Relaxed structures from a DFT study of an O vacancy near the interface of amorphous HfO2 on amorphous Al2O3

They can include metastable forms and reference structures, such as a clean host or a free molecule. Learned potentials proposed many of the starting structures, and made any amorphous part.

A reaction's end (Al52H2Hf40O157, charge +2), relaxed in HSE06:
251
Lattice="11 0 0 0 11 0 0 0 23.3476" pbc="T T T"
Al 3.305 7.166 0.01
O 0.76 4.509 0.15
Hf 0.055 6.55 0.232
Hf 1.196 9.507 0.349
Hf 4.699 2.27 0.43
O 2.412 0.174 0.537
O 9.678 3.059 0.511
O 3.763 5.462 0.528
O 7.147 7.258 0.601
Hf 8.177 1.824 0.793
Hf 4.535 9.984 0.982
Hf 8.091 8.931 1.084
O 1.752 7.611 1.154
O 10.078 8.229 1.162
O 4.426 7.826 1.324
O 8.604 10.971 1.468
O 7.467 4.982 1.586
O 1.001 1.943 1.679
Hf 5.354 5.804 1.846
O 6.335 9.814 1.811
O 5.065 3.743 1.942
O 4.416 1.132 1.999
O 10.181 5.637 2.011
Hf 0.082 3.769 2.146
O 0.897 9.854 2.361
O 7.079 1.755 2.616
Hf 2.356 0.719 2.749
O 3.445 9.933 2.651
O 1.642 4.405 3.059
Hf 2.916 7.997 3.057
Hf 10.688 8.32 3.16
O 8.465 9.021 3.171
Hf 8.446 5.266 3.309
O 3.925 6.28 3.325
Hf 7.415 10.885 3.358
O 9.553 3.494 3.543
O 6.62 6.465 3.514
Hf 5.299 2.636 3.654
O 1.213 7.17 3.693
O 3.493 1.822 4.132
O 9.446 6.954 4.211
O 7.099 3.974 4.34
O 1.263 0.87 4.438
O 8.986 0.574 4.485
O 4.513 4.236 4.59
Hf 2.598 5.175 4.593
Hf 7.497 7.931 4.748
O 6.425 9.761 4.772
Hf 8.402 2.517 5.046
O 3.253 8.507 4.955
O 10.788 9.152 4.989
O 6.469 1.577 5.154
Hf 10.779 0.111 5.47
O 1.901 3.539 5.589
Hf 5.728 5.567 5.589
O 7.768 6.038 5.772
O 5.786 7.588 5.868
Hf 4.659 9.281 6.018
O 4.174 0.252 6.098
Hf 2.641 1.651 6.078
O 1.331 6.078 6.059
Hf 10.496 7.191 6.137
O 10.302 2.089 6.204
O 10.061 5.115 6.2
O 8.622 8.565 6.273
O 3.829 5.843 6.479
O 1.432 0.045 6.821
O 4.33 2.789 6.938
O 8.142 3.184 6.923
Hf 0.658 4.156 7.037
Hf 5.67 1.238 7.149
O 0.883 8.208 7.363
O 9.925 10.639 7.422
O 7.758 0.828 7.49
O 6.282 5.015 7.489
Hf 8.389 5.109 7.494
Hf 2.577 6.973 7.632
Hf 7.942 9.847 7.581
O 5.898 10.134 7.703
O 3.701 8.724 7.837
O 1.612 2.456 7.871
O 9.536 6.869 7.965
Hf 9.44 1.809 8.08
Hf 0.693 9.989 8.343
O 1.514 5.379 8.422
O 10.071 3.857 8.479
Hf 4.856 4.037 8.518
O 3.87 0.83 8.713
O 5.977 2.349 8.86
O 4.138 5.931 9.288
O 0.025 0.831 9.4
O 8.412 9.296 9.391
Hf 4.317 9.976 9.408
Hf 2.239 1.691 9.644
O 3.244 3.528 9.698
O 8.187 5.417 9.692
O 2.15 10.374 9.759
Hf 9.525 7.453 9.887
O 0.039 8.727 9.932
O 8.918 2.193 10.024
O 2.303 7.355 9.976
O 5.809 8.498 10.026
Hf 2.261 5.25 10.276
O 5.865 0.023 10.462
Hf 9.714 4.025 10.54
O 5.756 4.067 10.548
O 0.87 3.8 10.611
Hf 5.599 2.002 10.865
Hf 4.511 7.191 10.865
Al 7.014 5.127 11.037
O 10.517 6.05 10.997
Hf 7.243 9.656 11.067
O 3.684 9.029 11.246
Hf 10.218 0.869 11.317
O 3.741 1.593 11.346
Hf 1.583 8.962 11.349
O 8.428 7.909 11.5
O 1.306 1.464 11.661
O 8.27 0.303 11.798
O 6.252 6.476 11.891
O 3.239 5.943 11.996
O 10.21 2.759 12.125
O 8.239 4.436 12.081
O 10.977 10.118 12.104
Al 0.927 3.193 12.291
O 6.444 2.107 12.733
Al 10.796 6.306 12.745
Al 2.756 1.21 12.804
O 1.147 7.481 12.788
Al 7.507 7.337 12.929
O 6.838 9.077 12.989
O 0.68 4.815 13.134
O 2.143 10.397 13.194
Al 8.119 1.355 13.326
O 2.214 2.899 13.506
O 9.13 6.319 13.54
Al 2.704 6.63 13.567
O 4.219 0.591 13.75
O 9.878 0.782 13.667
H 6.574 4.195 13.789
Al 0.326 10.613 13.849
Al 8.521 4.565 13.895
O 3.686 8.098 13.871
H 6.47 4.922 13.987
Al 5.614 1.513 14.207
Al 3.632 9.892 14.187
O 8.656 2.842 14.278
O 4.417 5.707 14.438
O 7.043 0.471 14.523
O 6.789 7.146 14.638
Al 6.843 9.714 14.643
Al 1.569 4.206 14.716
Al 10.256 2.087 14.942
O 0.895 1.086 14.979
Al 4.956 7.367 14.956
O 1.915 6.013 15.058
O 10.811 9.584 15.199
O 5.225 9.42 15.276
O 5.217 2.755 15.398
O 10.938 3.746 15.393
Al 4.518 4.402 15.564
O 8.212 9.104 15.578
O 8.39 5.13 15.728
Al 8.2 7.228 15.839
O 2.993 10.378 15.764
O 2.846 3.869 16.029
Al 2 0.696 16.228
O 9.959 7.016 16.204
O 9.6 1.159 16.296
Al 9.283 10.355 16.34
Al 10.241 5.139 16.459
Al 0.038 8.393 16.501
O 4.319 7.268 16.62
O 5.674 4.81 16.936
Al 2.283 6.255 16.862
Al 4.366 10.154 16.958
Al 5.46 2.327 17.187
Al 7.496 4.629 17.245
O 1.601 7.909 17.192
O 5.171 0.665 17.252
O 7.196 2.801 17.328
O 0.741 5.468 17.34
O 7.326 7.074 17.412
Al 8.455 1.599 17.535
O 2.422 1.638 17.572
O 10.351 9.687 17.608
O 7.954 10.915 17.563
Al 2.546 3.467 17.799
Al 5.607 7.553 17.783
O 9.599 4.348 17.926
O 5.507 9.27 18.032
O 3.172 5.297 18.15
O 2.862 10.124 18.162
O 4.359 3.143 18.437
Al 4.894 4.975 18.577
Al 2.07 8.673 18.713
Al 6.873 10.174 18.709
O 1.156 3.541 18.928
Al 0.124 5.038 19.031
O 7.572 5.061 18.994
O 9.093 2.005 19.089
O 5.389 6.594 19.204
Al 10.672 10.374 19.227
Al 2.68 0.524 19.252
Al 7.974 6.894 19.25
O 0.841 0.651 19.475
Al 8.796 3.797 19.529
O 9.706 6.805 19.473
O 7.66 8.789 19.481
O 0.627 8.978 19.687
O 3.046 7.927 19.931
O 1.078 6.242 19.973
O 6.694 0.397 20.052
O 2.721 1.994 20.241
Al 0.958 2.321 20.184
O 5.328 4.438 20.308
Al 3.947 3.202 20.421
O 9.432 10.77 20.376
Al 8.244 1.262 20.512
O 10.248 4.152 20.523
Al 10.954 7.527 20.451
O 3.778 10.639 20.5
Al 2.669 6.293 20.748
O 7.802 3.018 20.81
Al 5.727 6.095 21.026
O 7.295 6.938 21.012
O 2.959 4.522 21.131
Al 3.98 8.876 21.134
Al 5.284 0.284 21.236
Al 7.263 8.681 21.205
O 5.06 2.226 21.407
O 5.674 9.359 21.483
Al 6.384 3.475 21.645
O 4.316 6.972 21.705
O 0.492 2.403 21.909
Al 9.536 10.623 22.126
O 0.026 8.052 22.155
O 8.475 1.011 22.288
Al 10.378 3.858 22.35
O 6.395 5.082 22.423
O 1.944 6.353 22.418
O 8.383 9.307 22.427
O 9.452 5.513 22.714
O 3.128 8.979 22.774
Al 2.51 4.576 22.904
O 0.073 10.933 22.873
O 5.168 0.372 23.013
O 2.84 2.808 23.225
Al 1.362 1.571 23.289
O 6.624 2.706 23.288
Al 7.788 5.723 23.324
